Relaxed structures: amorphous SiO2/HfO2 with an oxide layer of 50% B and 50% C

Each slab has the added oxide between SiO2 below and HfO2 above. Learned potentials melted, quenched and relaxed it. DFT then relaxed only its middle, for up to 12 steps.

A slab (B4C4Hf24O110Si24), relaxed in r2SCAN:
166
Lattice="10.5 0 0 0 10.5 0 0 0 30" pbc="T T F"
O 7.487 4.775 5.479
O 4.785 4.361 5.588
O 6.222 2.207 5.751
O 2.153 3.563 5.948
O 9.976 4.324 5.912
O 9.567 6.902 5.944
Si 6.265 3.812 6.037
O 0.274 1.742 6.238
Si 8.825 5.439 6.242
O 1.538 8.068 6.164
O 9.984 9.557 6.333
O 6.051 10.086 6.311
O 8.296 1.01 6.405
Si 0.625 3.317 6.482
Si 3.409 4.463 6.471
O 2.889 5.972 6.493
O 4.306 8.141 6.568
Si 6.728 1.001 6.735
Si 10.488 8.053 6.682
Si 9.77 0.587 6.826
Si 2.859 7.511 6.933
Si 5.507 8.925 7.314
O 6.395 3.799 7.658
O 8.242 5.737 7.728
O 6.797 7.999 7.752
O 0.604 3.731 8.037
O 3.838 4.085 8.005
O 0.049 7.833 8.334
O 9.853 0.628 8.432
O 6.477 1.127 8.363
Si 7.15 6.618 8.545
O 2.609 7.785 8.516
O 4.895 9.647 8.633
Si 5.287 4.387 8.667
O 5.663 5.964 8.733
Si 1.3 8.246 9.298
Si 5.572 0.353 9.533
O 1.386 9.86 9.463
Si 0.462 3.459 9.569
Si 0.278 0.486 9.771
O 0.92 1.952 9.98
O 9.442 3.783 10.04
O 7.766 6.834 9.995
O 5.62 3.715 10.083
O 1.419 4.528 10.295
O 4.494 1.315 10.383
O 6.566 10.129 10.632
O 1.252 7.524 10.714
O 10.11 0.044 11.2
Si 7.516 6.454 11.54
Si 6.268 3.836 11.569
Si 9.166 4.077 11.617
Si 3.99 2.132 11.783
O 7.77 3.276 11.863
Si 1.513 4.292 11.894
O 6.294 5.429 11.869
O 2.771 3.243 11.966
O 8.872 5.648 11.974
Si 6.801 9.424 12.091
O 7.114 7.839 12.199
Si 1.269 7.382 12.323
O 5.268 2.926 12.425
O 0.055 3.61 12.358
O 1.439 5.756 12.573
Si 9.765 9.798 12.6
O 10.408 8.308 12.712
O 3.618 0.987 12.834
O 8.168 9.994 12.777
O 5.438 9.601 12.912
O 2.516 8.004 13.109
Si 4.482 0.048 13.822
O 10.331 0.141 13.953
O 3.752 5.634 14.41
O 5.532 0.78 14.81
O 3.406 9.869 14.768
O 9.005 4.046 14.909
C 4.671 5.162 14.948
O 1.144 6.76 15.048
C 10.116 3.811 15.11
Hf 2.939 8.01 15.052
B 10.118 0.474 15.181
O 0.725 3.563 15.316
O 5.566 4.67 15.47
O 4.815 7.757 15.671
B 5.723 0.475 16.113
O 1.424 9.141 16.234
O 9.885 0.877 16.329
C 1.087 6.458 16.265
B 5.78 8.289 16.463
O 5.883 9.691 16.675
O 10.491 6.133 16.811
O 2.225 6.59 16.935
O 5.888 1.498 16.967
O 6.655 7.478 17.134
C 1.462 9.311 17.468
O 2.48 9.101 18.215
O 0.389 9.617 18.17
O 8.232 2.185 18.47
O 8.066 4.904 18.534
O 4.702 5.01 18.594
O 4.519 7.456 18.63
O 8.127 10.149 18.581
Hf 6.577 0.952 18.701
Hf 9.851 0.989 18.686
O 1.127 1.804 18.67
O 1.244 4.689 18.695
Hf 6.418 6.347 18.736
Hf 9.915 5.865 18.772
Hf 2.838 6.276 19.021
O 4.503 0.334 19.099
O 8.639 7.322 19.21
O 0.875 7.164 19.398
B 3.515 0.911 19.827
O 3.294 2.248 20.034
O 6.272 2.468 20.016
Hf 1.201 3.265 20.036
Hf 8.137 3.547 20.049
Hf 4.659 8.846 20.063
Hf 8.082 8.933 20.147
Hf 1.292 8.951 20.091
Hf 4.752 3.799 20.151
O 6.363 7.732 20.236
O 9.846 2.328 20.335
O 9.862 4.853 20.549
O 2.973 7.773 20.522
O 9.972 9.996 20.515
O 2.962 4.883 20.588
O 6.441 4.964 20.601
O 6.432 10.198 20.567
O 2.804 10.438 20.571
O 1.174 3.765 22.241
O 4.676 3.762 22.239
O 8.171 3.764 22.238
O 1.178 9.015 22.245
O 4.672 9.014 22.239
O 8.173 9.013 22.242
O 1.174 1.043 22.437
O 4.672 1.042 22.438
O 8.174 1.04 22.436
O 1.175 6.293 22.436
O 4.674 6.291 22.433
O 8.175 6.292 22.436
Hf 2.924 5.179 22.722
Hf 6.423 5.179 22.722
Hf 9.923 5.18 22.723
Hf 2.923 10.428 22.727
Hf 6.422 10.429 22.724
Hf 9.924 10.43 22.726
Hf 1.174 2.516 23.826
Hf 4.673 2.516 23.826
Hf 8.172 2.517 23.823
Hf 1.176 7.764 23.828
Hf 4.674 7.765 23.824
Hf 8.174 7.765 23.827
O 6.424 1.37 24.248
O 2.925 3.811 24.198
O 6.424 3.813 24.2
O 9.921 3.812 24.197
O 2.925 6.618 24.248
O 6.424 6.62 24.248
O 2.927 9.06 24.204
O 6.421 9.062 24.198
O 9.923 9.061 24.201
O 2.922 1.369 24.253
O 9.923 1.371 24.25
O 9.925 6.62 24.25

A slab (B4C4Hf24O110Si24), relaxed in r2SCAN:
166
Lattice="10.5 0 0 0 10.5 0 0 0 30" pbc="T T F"
O 8.751 1.072 5.492
O 0.899 1.515 5.608
O 9.747 3.645 5.699
O 7.981 8.925 5.769
O 6.188 0.344 5.969
O 3.649 1.097 6.023
O 9.071 6.394 5.976
Si 9.928 2.061 6.079
Si 7.746 10.481 6.209
O 7.373 4.471 6.348
Si 8.949 4.845 6.481
Si 2.13 1.106 6.607
Si 8.864 7.868 6.651
O 10.311 8.581 6.73
Si 5.07 1.144 6.822
O 5.533 2.681 6.988
O 1.906 10.106 7.183
Si 6.373 3.944 7.498
O 9.815 1.931 7.708
O 2.064 2.247 7.74
O 8.029 0.079 7.815
O 5.334 5.141 7.839
Si 0.784 9.171 7.867
O 9.45 4.824 8.038
O 8.181 7.773 8.136
O 4.922 0.519 8.322
Si 9.256 0.728 8.647
O 1.421 7.861 8.552
O 7.304 3.575 8.792
O 10.433 10.126 8.879
O 3.167 4.187 8.989
Si 4.35 5.271 9.108
Si 2.384 2.801 9.204
O 3.718 6.763 9.187
Si 8.524 4.51 9.342
Si 7.839 7.454 9.685
Si 2.315 7.328 9.784
Si 4.665 0.918 9.865
O 7.89 5.872 9.877
O 3.301 1.766 10.022
O 1.055 3.004 10.039
O 8.781 1.138 10.123
O 6.387 7.836 10.35
O 5.206 4.877 10.396
O 5.822 1.743 10.629
O 9.296 3.942 10.626
O 1.666 6.106 10.64
O 8.95 8.159 10.642
O 4.485 10.041 10.626
O 2.448 8.521 10.852
Si 0.143 3.368 11.301
Si 8.982 1.123 11.738
Si 3.558 9.313 11.71
Si 5.078 4.891 11.992
Si 6.051 7.688 11.96
O 10.264 2.033 12.124
Si 1.97 5.568 12.146
Si 6.113 2.005 12.215
Si 8.838 8.601 12.203
O 0.928 4.336 12.334
O 9.257 10.149 12.327
O 7.688 1.762 12.441
O 3.495 5.045 12.362
O 4.618 8.286 12.396
O 5.972 6.147 12.48
O 5.71 3.538 12.579
O 7.298 8.413 12.708
O 2.849 10.27 12.783
O 9.769 7.685 13.131
O 5.301 1.003 13.18
O 1.715 6.711 13.249
O 8.542 4.543 13.597
Si 0.512 7.37 14.12
Hf 3.659 0.823 14.242
C 7.911 5.178 14.332
O 3.948 2.75 14.735
O 0.995 8.753 14.804
O 7.283 5.806 15.084
O 0.072 6.263 15.221
O 1.653 1.259 15.369
O 9.241 0.236 15.519
B 3.414 3.683 15.487
O 1.995 3.685 15.626
B 1.177 2.493 15.658
O 7.109 2.689 15.802
O 4.006 10.161 15.757
C 8.186 10.304 15.808
O 10.45 2.843 16.111
O 7.143 9.893 16.069
O 4.11 4.602 16.223
Hf 0.806 9.876 16.382
C 6.271 2.616 16.611
Hf 0.674 5.085 16.661
O 2.475 6.25 16.801
O 9.098 4.632 17.108
B 3.588 5.51 17.099
B 3.644 10.032 17.058
O 10.11 8.705 17.252
O 2.508 9.208 17.34
O 5.433 2.527 17.406
C 8.186 5.386 17.629
O 8.35 6.642 17.712
O 4.231 0.188 18.068
Hf 9.748 2.555 18.101
O 7.166 4.826 18.133
O 0.39 0.81 18.173
O 8.064 1.484 18.325
O 0.929 3.748 18.284
O 4.051 5.735 18.372
O 0.63 6.223 18.458
Hf 2.533 7.432 18.795
Hf 9.661 7.669 18.944
O 0.971 8.566 19.608
O 3.927 8.493 19.657
O 8.831 9.311 19.685
O 9.328 3.783 19.766
Hf 7.81 0.44 19.942
Hf 0.76 4.785 20.049
Hf 4.14 10.37 20.02
Hf 0.591 10.471 20.019
O 5.831 3.529 20.215
Hf 4.219 4.718 20.196
Hf 7.377 4.694 20.211
O 2.502 3.776 20.334
O 2.375 0.729 20.48
O 5.904 0.685 20.514
O 2.387 6.306 20.489
O 9.416 6.333 20.521
O 9.543 1.196 20.603
O 5.947 6.087 20.595
O 0.674 5.066 22.221
O 4.166 5.058 22.218
O 7.667 5.059 22.216
O 0.666 10.315 22.216
O 4.168 10.31 22.214
O 7.672 10.309 22.214
O 0.669 2.343 22.407
O 4.169 2.336 22.411
O 7.671 2.335 22.41
O 0.671 7.591 22.41
O 4.169 7.585 22.413
O 7.671 7.585 22.411
Hf 2.417 1.224 22.696
Hf 5.918 1.222 22.698
Hf 9.421 1.223 22.7
Hf 2.419 6.472 22.705
Hf 5.919 6.472 22.701
Hf 9.421 6.474 22.7
Hf 0.67 3.809 23.802
Hf 4.168 3.807 23.802
Hf 7.67 3.807 23.8
Hf 0.67 9.061 23.8
Hf 4.17 9.058 23.798
Hf 7.671 9.058 23.799
O 2.417 2.659 24.226
O 5.92 2.659 24.224
O 9.421 2.66 24.227
O 2.419 5.102 24.181
O 5.918 5.1 24.174
O 9.417 5.101 24.172
O 2.419 7.912 24.229
O 5.92 7.91 24.225
O 9.421 7.91 24.227
O 2.418 10.353 24.169
O 5.919 10.351 24.171
O 9.418 10.351 24.175

A slab (B4C4Hf24O110Si24), relaxed in r2SCAN:
166
Lattice="10.5 0 0 0 10.5 0 0 0 30" pbc="T T F"
O 8.5 3.417 5.108
O 6.526 1.433 5.627
Si 7.221 2.867 6.028
O 3.839 0.305 6.196
O 5.876 3.805 6.241
Si 9.366 3.855 6.498
Si 5.399 0.698 6.593
O 9.153 5.465 6.65
O 0.466 3.497 6.718
O 6.089 9.77 6.861
O 1.533 9.385 7.047
Si 2.679 0.043 7.344
O 3.312 3.668 7.341
O 8.234 2.994 7.38
O 7.688 7.738 7.438
O 1.906 1.447 7.576
Si 1.785 3.06 7.643
Si 4.943 3.433 7.551
O 5.182 1.82 7.783
Si 8.811 6.591 7.771
O 10.291 7.312 7.963
Si 6.584 8.789 8.028
Si 1.046 8.331 8.226
O 5.672 4.279 8.731
O 2.461 7.602 8.67
O 5.242 8.067 8.651
O 3.459 9.999 8.69
O 8.081 5.749 8.968
O 1.367 3.552 9.139
O 7.314 9.8 9.077
Si 3.756 8.474 9.222
O 0.505 9.265 9.44
Si 6.859 4.914 9.687
O 7.637 3.81 10.62
Si 7.861 9.891 10.589
Si 1.575 3.648 10.741
O 6.034 5.845 10.746
O 9.339 0.09 10.82
O 3.824 8.606 10.814
O 3.18 3.598 10.865
Si 0.2 9.672 10.951
O 7.94 8.337 11.094
O 0.918 5.049 11.243
O 6.738 0.175 11.415
B 9.054 7.713 11.554
O 1.656 10.05 11.579
O 9.105 6.368 11.668
O 5.237 2.315 11.772
O 1.04 2.51 11.826
O 10.186 8.416 11.844
Si 2.815 8.964 12.025
Si 4.031 3.297 12.198
Si 7.955 3.76 12.223
Si 10.273 5.438 12.322
Si 5.797 5.702 12.348
Si 6.363 1.36 12.408
O 2.092 7.551 12.362
O 9.469 4.082 12.666
O 4.529 4.738 12.712
O 7.657 2.261 12.75
O 7.038 4.857 12.987
O 5.587 7.1 13.085
O 3.134 2.567 13.33
Si 1.538 2.255 13.384
O 3.646 9.339 13.362
O 0.361 6.137 13.665
O 5.773 0.727 13.776
O 1.21 0.774 13.933
Si 1.493 7.286 13.857
O 0.971 3.303 14.509
Hf 4.416 7.867 14.46
O 0.891 8.659 14.484
O 8.205 7.989 14.584
O 2.765 6.87 14.755
B 6.254 0.737 15.026
Si 0.974 10.155 15.097
O 7.543 0.596 15.309
O 9.429 2.45 15.323
O 5.223 5.661 15.392
B 0.02 3.263 15.488
C 5.662 4.6 15.548
C 8.674 7.651 15.589
O 6.098 3.543 15.711
O 9.976 10.377 15.686
O 5.25 0.928 15.982
Si 8.932 1.058 15.958
O 5.097 8.45 16.207
O 2.03 10.337 16.303
O 0.165 4.044 16.605
O 9.127 7.3 16.598
C 5.256 1.029 17.276
O 8.707 1.235 17.535
O 4.232 1.638 17.739
O 3.356 6.514 17.745
B 0.076 4.281 17.933
O 6.139 6.138 17.907
O 6.146 0.521 18.003
Hf 4.761 7.816 18.024
Hf 2.507 0.632 18.08
O 1.042 1.868 18.253
O 0.755 5.327 18.513
O 3.484 9.364 18.634
O 6.659 4.132 18.75
O 9.756 3.708 18.92
C 6.444 5.386 18.864
Hf 9.786 1.503 19.073
O 3.297 3.982 19.338
O 6.435 8.659 19.293
Hf 2.61 5.85 19.406
O 10.286 10.098 19.355
Hf 6.616 0.193 20.052
O 2.943 0.904 20.147
O 6.549 5.868 20.076
O 8.025 1.669 20.243
O 0.973 7.062 20.237
O 3.908 7.309 20.17
Hf 10.242 5.266 20.42
O 5.485 1.815 20.46
O 8.933 7.012 20.582
Hf 6.872 3.397 20.734
Hf 10.298 8.634 20.676
Hf 3.349 9.195 20.663
Hf 3.634 2.737 20.751
Hf 7.099 7.692 20.886
O 8.222 9.487 21.134
O 1.428 4.567 21.182
O 5.075 4.148 21.329
O 8.565 4.385 21.267
O 1.503 9.509 21.32
O 5.199 9.742 21.261
O 3.285 3.094 22.883
O 6.782 3.097 22.886
O 10.288 3.101 22.881
O 3.287 8.345 22.874
O 6.786 8.349 22.878
O 10.286 8.351 22.882
O 3.288 0.372 23.077
O 6.788 0.377 23.071
O 10.288 0.377 23.069
O 3.286 5.619 23.07
O 6.788 5.624 23.073
O 10.285 5.628 23.08
Hf 1.533 4.509 23.365
Hf 5.036 4.505 23.364
Hf 8.537 4.511 23.367
Hf 1.537 9.759 23.36
Hf 5.038 9.759 23.361
Hf 8.538 9.76 23.361
Hf 3.287 1.843 24.467
Hf 6.788 1.842 24.467
Hf 10.288 1.844 24.463
Hf 3.288 7.093 24.458
Hf 6.787 7.095 24.462
Hf 10.287 7.098 24.467
O 1.533 3.136 24.839
O 5.032 3.138 24.843
O 8.539 3.136 24.837
O 1.539 8.388 24.833
O 5.036 8.387 24.832
O 8.536 8.39 24.835
O 1.536 0.694 24.889
O 5.04 0.696 24.888
O 8.538 0.694 24.889
O 1.539 5.947 24.891
O 5.037 5.946 24.884
O 8.535 5.948 24.895

A slab (B4C4Hf24O110Si24), relaxed in r2SCAN:
166
Lattice="10.5 0 0 0 10.5 0 0 0 29" pbc="T T F"
O 8.848 3.365 5.039
O 1.021 2.878 5.06
O 9.662 0.844 5.19
O 3.728 3.622 5.225
O 1.872 5.429 5.246
O 8.934 8.699 5.187
O 8.555 5.945 5.269
O 5.6 1.878 5.528
O 6.349 4.383 5.521
Si 10.038 2.383 5.579
Si 2.183 3.877 5.655
Si 7.954 4.515 5.786
O 3.03 7.819 5.874
Si 8.817 10.15 5.922
Si 5.149 3.364 5.973
Si 9.135 7.288 5.988
O 4.617 9.996 6.042
O 7.244 10.468 6.038
Si 1.817 6.752 6.202
O 0.26 7.228 6.166
Si 5.798 0.552 6.418
Si 4.233 8.568 6.708
O 5.679 7.827 6.904
O 10.024 2.492 7.207
O 2.139 3.711 7.276
O 8.223 7.359 7.347
O 8.171 4.303 7.401
O 9.385 9.998 7.423
O 4.959 3.397 7.601
O 2.187 6.271 7.713
O 5.723 0.973 8
Si 9.48 3.697 8.149
Si 6.803 7.678 8.073
O 3.749 8.803 8.223
O 1.15 9.013 8.22
O 0.044 4.913 8.252
Si 1.66 4.864 8.308
Si 10.202 9.527 8.704
Si 5.394 2.382 8.793
O 6.915 9.092 8.855
O 6.436 6.549 9.149
Si 2.462 8.865 9.197
O 10.48 0.432 9.494
O 9.195 2.795 9.496
O 6.557 3.116 9.704
O 9.345 8.604 9.726
O 2.156 4.588 9.798
O 4.206 2.121 9.867
O 2.372 7.523 10.099
Si 7.869 9.188 10.164
Si 9.388 1.326 10.251
O 2.524 10.051 10.318
O 8.087 0.29 10.478
Si 6.273 6.76 10.752
O 4.742 6.983 11.131
Si 6.716 3.712 11.231
O 7.191 8.08 11.187
Si 1.943 4.487 11.402
O 6.639 5.324 11.366
Si 4.108 2.269 11.487
Si 3.192 7.215 11.464
O 9.961 1.736 11.705
O 0.37 4.236 11.749
O 2.878 3.251 11.877
O 8.146 3.479 11.94
Si 2.781 10.096 11.938
O 5.496 2.959 12.033
O 3.901 0.786 12.139
O 2.484 5.88 12.074
Si 9.705 3.221 12.303
O 3.206 8.57 12.366
O 1.542 10.396 12.905
O 7.22 0.571 13.208
O 1.221 2.002 13.885
O 9.766 3.296 13.929
B 1.175 0.614 14.022
C 6.631 0.451 14.186
B 0.318 2.744 14.597
O 4.333 4.839 14.638
C 4.19 3.705 14.829
O 4.055 2.566 15.006
O 7.812 5.374 15.031
O 0.738 0.065 15.163
O 5.984 0.301 15.158
C 7.404 4.305 15.178
O 0.227 7.357 15.248
O 6.963 3.233 15.311
C 1.288 7.333 15.7
O 0.409 2.885 15.949
O 2.366 7.284 16.146
O 8.599 0.711 16.213
B 1.575 2.905 16.767
Hf 10.412 0.639 16.934
O 2.228 4.029 16.997
Hf 6.928 0.666 17.254
O 1.83 1.673 17.34
O 5.295 7.928 17.453
B 5.543 6.624 17.703
O 4.36 5.878 17.816
O 2.671 9.494 17.876
O 6.695 6.054 18.088
O 5.227 0.043 18.187
O 6.981 2.345 18.234
O 10.313 9.626 18.168
O 4.126 2.645 18.441
Hf 3.468 7.84 18.433
O 9.932 2.13 18.461
Hf 3.289 0.714 18.598
O 7.683 9.957 18.586
Hf 3.236 4.491 18.732
O 9.256 5.865 18.888
O 2.081 6.443 19.053
Hf 8.346 2.453 19.78
O 1.595 4.056 19.79
Hf 7.566 6.028 19.811
Hf 9.262 9.37 19.762
O 1.949 0.85 20.008
Hf 5.49 2.578 19.988
Hf 0.378 5.826 19.98
Hf 6.001 9.672 19.983
Hf 0.734 2.287 20.081
O 4.423 8.27 20.118
O 7.073 4.017 20.18
O 7.404 8.072 20.173
O 6.987 1.072 20.436
O 4.475 0.764 20.453
O 9.617 0.808 20.519
O 9.699 3.971 20.541
O 4.335 4.196 20.457
O 10.028 7.674 20.512
O 0.461 2.491 22.116
O 5.714 2.494 22.135
O 0.462 5.986 22.12
O 5.712 5.993 22.135
O 0.462 9.492 22.118
O 5.715 9.488 22.134
O 3.186 2.49 22.323
O 8.433 2.487 22.319
O 3.188 5.987 22.325
O 8.433 5.989 22.313
O 3.189 9.492 22.324
O 8.434 9.487 22.31
Hf 4.303 0.741 22.617
Hf 9.55 0.738 22.597
Hf 4.304 4.238 22.621
Hf 9.551 4.239 22.598
Hf 4.305 7.74 22.618
Hf 9.552 7.738 22.598
Hf 1.71 2.488 23.706
Hf 6.969 2.486 23.717
Hf 1.714 5.986 23.708
Hf 6.97 5.988 23.714
Hf 1.713 9.489 23.705
Hf 6.971 9.485 23.712
O 0.418 0.744 24.071
O 2.859 0.739 24.138
O 5.673 0.741 24.089
O 8.117 0.732 24.131
O 0.419 4.238 24.073
O 2.861 4.236 24.142
O 5.675 4.242 24.094
O 8.117 4.239 24.131
O 0.42 7.739 24.072
O 2.86 7.738 24.134
O 5.674 7.74 24.094
O 8.118 7.738 24.128

A slab (B4C4Hf24O110Si24), relaxed in r2SCAN:
166
Lattice="10.5 0 0 0 10.5 0 0 0 30" pbc="T T F"
O 0.058 4.29 5.379
O 0.013 8.662 5.371
O 8.322 10.027 5.45
O 9.067 2.102 5.488
O 1.52 6.485 5.622
O 8.272 7.332 5.645
O 2.605 4.09 5.744
O 2.578 8.879 5.711
O 6.614 1.457 5.769
O 8.034 4.657 5.841
Si 9.26 3.594 6.048
Si 9.034 8.709 6.021
Si 8.101 0.973 6.124
Si 1.323 4.971 6.119
Si 1.286 8.006 6.099
O 4.821 10.1 6.134
O 4.25 2.17 6.228
O 4.728 7.453 6.265
Si 5.319 1.043 6.624
O 4.949 4.838 6.567
Si 8.076 6.075 6.648
Si 3.943 8.838 6.561
Si 3.852 3.66 6.657
Si 5.199 6.271 7.271
O 6.773 6.34 7.532
O 9.126 8.83 7.645
O 8.233 0.871 7.747
O 9.481 3.463 7.665
O 1.112 4.947 7.747
O 9.29 6.03 7.73
O 1.049 8.034 7.712
O 3.565 8.89 8.14
O 5.707 0.946 8.215
O 3.523 3.583 8.217
Si 10.117 4.784 8.369
Si 10.39 8.672 8.648
O 4.507 6.543 8.719
Si 7.152 0.854 8.966
O 1.491 1.993 8.993
O 0.365 10.101 9.243
Si 2.755 2.937 9.427
Si 3.841 7.883 9.379
O 7.37 2.153 9.921
O 10.029 4.683 9.948
O 10.055 7.715 9.898
Si 0.708 0.974 9.997
O 7.366 10.07 9.97
O 3.748 1.998 10.308
O 2.598 7.375 10.293
O 2.268 4.139 10.39
O 4.723 8.812 10.375
O 9.873 1.681 10.533
Si 8.436 2.079 11.147
O 1.675 0.734 11.291
Si 9.704 4.676 11.53
Si 9.877 7.651 11.506
Si 7.586 9.861 11.598
Si 3.097 1.441 11.687
O 8.562 3.549 11.838
O 9.252 6.19 11.912
Si 2.418 7.26 11.917
O 8.824 8.832 11.905
Si 4.642 9.28 11.934
Si 2.113 4.225 11.993
O 7.971 0.868 12.146
O 4.069 0.285 12.249
O 5.47 4.35 12.227
O 0.868 7.731 12.197
O 0.528 4.234 12.35
O 6.23 9.32 12.324
O 2.664 5.709 12.425
O 2.787 2.821 12.583
O 3.578 8.206 12.592
C 5.751 5.211 12.956
O 6.033 6.079 13.673
O 9.273 2.611 14.782
C 8.146 2.888 14.765
O 7.017 3.162 14.752
O 4.044 1.413 14.975
C 4.048 2.573 15.125
O 4.046 3.72 15.242
O 5.233 9.43 15.476
O 0.118 0.07 15.809
O 2.279 9.414 15.82
O 9.222 5.471 16.137
B 5.482 8.241 16.065
C 9.422 6.614 16.198
O 9.659 7.748 16.227
B 1.507 10.421 16.156
B 9.452 0.225 16.298
O 6.656 7.75 16.489
O 4.254 7.686 16.62
O 8.269 0.425 16.654
O 2.117 0.922 16.893
Hf 4.003 10.217 16.855
O 5.056 1.441 17.547
B 4.113 6.812 17.665
O 5.533 9.652 18.231
O 3.366 4.039 18.277
O 5.159 6.197 18.294
O 2.921 6.711 18.349
Hf 6.961 0.71 18.403
O 0.911 2.708 18.511
Hf 6.638 7.789 18.497
O 0.381 9.735 18.561
O 0.458 6.409 18.728
O 6.867 2.816 18.767
Hf 1.457 4.567 18.809
O 8.098 6.609 18.839
O 3.029 9.613 18.786
Hf 1.667 0.98 18.94
Hf 4.712 2.89 19.069
Hf 1.471 8.085 19.184
O 7.856 9.356 19.153
O 8.838 1.193 19.264
O 9.996 4.383 19.711
O 3.402 1.544 19.832
Hf 8.49 3.099 19.932
O 5.228 7.909 20.13
Hf 4.095 6.076 20.211
Hf 9.505 9.954 20.168
O 6.05 0.778 20.326
Hf 9.328 6.242 20.27
Hf 4.586 9.85 20.262
O 5.086 4.345 20.496
O 2.283 4.867 20.595
O 10.391 8.119 20.584
O 0.756 0.526 20.683
O 7.75 4.739 20.92
O 2.5 7.55 20.881
O 8.257 2.141 21.68
O 3.356 10.253 21.839
O 0.364 2.695 21.92
O 0.086 5.908 22.016
O 8.323 6.977 22.052
O 8.495 9.808 22.108
O 4.906 6.191 22.168
O 5.811 9.565 22.25
Hf 1.7 1.015 22.449
Hf 1.414 4.36 22.414
Hf 6.398 4.673 22.435
Hf 6.84 0.911 22.517
O 5.703 2.751 22.59
Hf 1.306 7.622 22.671
O 0.848 9.591 22.786
O 2.727 2.911 22.941
Hf 6.978 8.095 23.197
Hf 9.398 2.596 23.36
O 2.342 5.817 23.42
O 8.031 4.091 23.481
Hf 9.186 5.904 23.577
Hf 4.186 9.731 23.652
Hf 9.57 9.875 23.818
O 6.908 6.167 23.883
O 2.889 8.145 23.878
O 0.218 1.147 23.97
O 8.22 1.053 24.025
Hf 4.313 2.501 24.023
O 10.494 4.285 24.003
Hf 4.196 6.404 23.983
O 5.504 0.812 24.143
O 10.269 7.564 24.063
O 2.991 0.793 24.182
O 5.274 8.117 24.416
O 4.643 4.452 24.497
O 8.037 8.853 24.59

A slab (B4C4Hf24O110Si24), relaxed in r2SCAN:
166
Lattice="10.5 0 0 0 10.5 0 0 0 29" pbc="T T F"
O 4.976 3.59 5.053
O 7.311 4.863 5.105
O 5.118 6.359 5.114
O 6.064 8.851 5.165
O 5.819 0.955 5.254
O 8.28 0.032 5.386
O 0.345 1.408 5.432
O 8.697 2.614 5.359
O 3.318 1.573 5.532
Si 5.746 4.946 5.57
Si 4.845 2.131 5.805
Si 5.002 7.804 5.843
O 3.46 8.271 5.769
Si 6.719 10.214 5.79
Si 9.296 1.217 5.935
Si 8.514 4.124 5.917
O 9.864 5.05 5.863
Si 1.825 1.175 6.109
O 1.703 10.051 6.115
O 1.164 7.209 6.32
Si 2.095 8.552 6.595
Si 0.31 5.913 6.894
O 5.679 4.941 7.202
O 5.481 2.404 7.315
O 1.847 2.175 7.397
O 7.958 3.794 7.414
O 5.318 7.782 7.443
O 6.62 9.999 7.428
O 9.252 0.925 7.565
O 1.253 4.799 7.627
Si 6.4 3.652 7.886
O 9.771 6.56 7.92
O 2.117 8.838 8.194
Si 1.799 3.466 8.376
Si 5.643 9.071 8.377
O 8.858 8.914 8.594
O 4.357 10.012 8.694
Si 9.277 10.45 8.832
O 3.208 3.903 9.07
O 0.335 0.092 9.223
Si 9.362 7.475 9.179
Si 2.878 9.782 9.307
O 6.414 3.61 9.499
O 0.872 2.851 9.561
O 6.084 8.544 9.841
O 2.527 0.782 9.908
O 8.203 6.618 9.905
O 8.451 0.513 10.093
Si 1.002 1.303 10.082
O 3.255 6.259 10.241
O 0.015 7.77 10.299
Si 3.356 4.683 10.463
O 2.749 8.887 10.625
O 8.595 2.918 10.984
Si 7.053 3.45 10.993
Si 3.065 7.487 11.316
Si 9.026 1.401 11.354
O 0.143 1.294 11.464
O 4.573 4.238 11.506
Si 7.994 6.339 11.494
Si 5.914 8.502 11.471
O 2.432 4.016 11.711
O 7.214 4.932 11.668
O 6.25 2.252 11.784
Si 0.161 7.494 11.915
O 4.53 7.756 11.976
O 5.968 10.033 11.991
O 7.115 7.587 12.056
O 9.48 6.373 12.198
O 1.74 7.063 12.17
C 3.601 3.728 12.367
O 8.23 0.832 12.644
Si 6.595 0.891 12.628
O 10.39 8.74 12.892
O 3.765 3.186 13.403
O 6.02 0.926 14.132
O 9.037 4.009 14.102
C 8.21 4.796 14.319
O 0.276 0.82 14.482
O 7.411 5.615 14.534
O 2.335 9.01 14.725
Hf 10.318 9.263 14.795
C 2.918 9.915 15.178
B 6.176 1.657 15.251
O 6.611 2.953 15.334
O 8.502 9.555 15.254
O 0.117 7.285 15.527
O 3.481 0.335 15.586
C 0.377 1.049 15.755
B 0.098 6.118 16.023
O 0.241 2.211 16.253
O 5.962 1.107 16.521
O 0.07 4.954 16.48
O 0.577 10.493 16.475
O 5.602 8.996 16.587
B 5.798 7.634 16.852
O 4.802 6.738 17.045
O 7.124 7.344 17.039
Hf 7.693 9.243 17.02
Hf 6.681 3.052 17.314
O 8.094 4.393 17.741
Hf 9.987 3.331 17.834
O 8.381 1.885 17.909
O 9.38 8.746 17.879
O 4.838 3.719 17.953
O 3.453 9.132 17.964
Hf 4.896 10.487 17.992
O 3.617 1.627 18.249
O 2.533 5.057 18.441
Hf 4.468 5.647 18.606
O 6.782 10.138 18.713
B 4.464 2.661 18.932
O 5.836 2.011 19.122
O 0.794 2.513 19.118
O 10.236 4.932 19.134
O 6.227 5.548 19.474
O 1.1 7.399 19.569
Hf 7.698 1.307 19.743
Hf 8.119 5.202 19.69
Hf 2.752 8.664 19.691
Hf 9.996 8.7 19.668
O 1.208 10.049 19.709
Hf 2.226 1.381 19.754
Hf 1.45 5.468 19.889
O 3.739 3.051 20.12
O 8.556 3.222 20.204
O 3.644 6.819 20.159
O 3.838 10.353 20.218
O 8.988 6.965 20.253
O 9.025 10.396 20.268
O 2.425 1.575 21.872
O 7.676 1.571 21.871
O 2.427 5.067 21.866
O 7.674 5.072 21.866
O 2.424 8.584 21.864
O 7.673 8.583 21.863
O 4.95 1.569 22.06
O 10.2 1.573 22.07
O 4.948 5.066 22.067
O 10.197 5.07 22.064
O 4.947 8.569 22.064
O 10.198 8.574 22.06
Hf 3.832 3.316 22.357
Hf 9.084 3.319 22.358
Hf 3.837 6.818 22.354
Hf 9.085 6.823 22.35
Hf 3.831 10.32 22.352
Hf 9.082 10.323 22.355
Hf 1.17 5.07 23.449
Hf 1.169 8.574 23.448
Hf 6.42 8.571 23.449
Hf 1.168 1.571 23.457
Hf 6.415 1.567 23.453
Hf 6.42 5.066 23.452
O 2.46 3.321 23.83
O 7.707 3.322 23.826
O 2.461 6.823 23.819
O 7.712 6.824 23.82
O 2.458 10.323 23.826
O 7.707 10.319 23.827
O 0.019 3.324 23.884
O 5.267 3.315 23.882
O 0.023 6.822 23.872
O 5.273 6.818 23.878
O 0.016 10.32 23.881
O 5.264 10.32 23.878
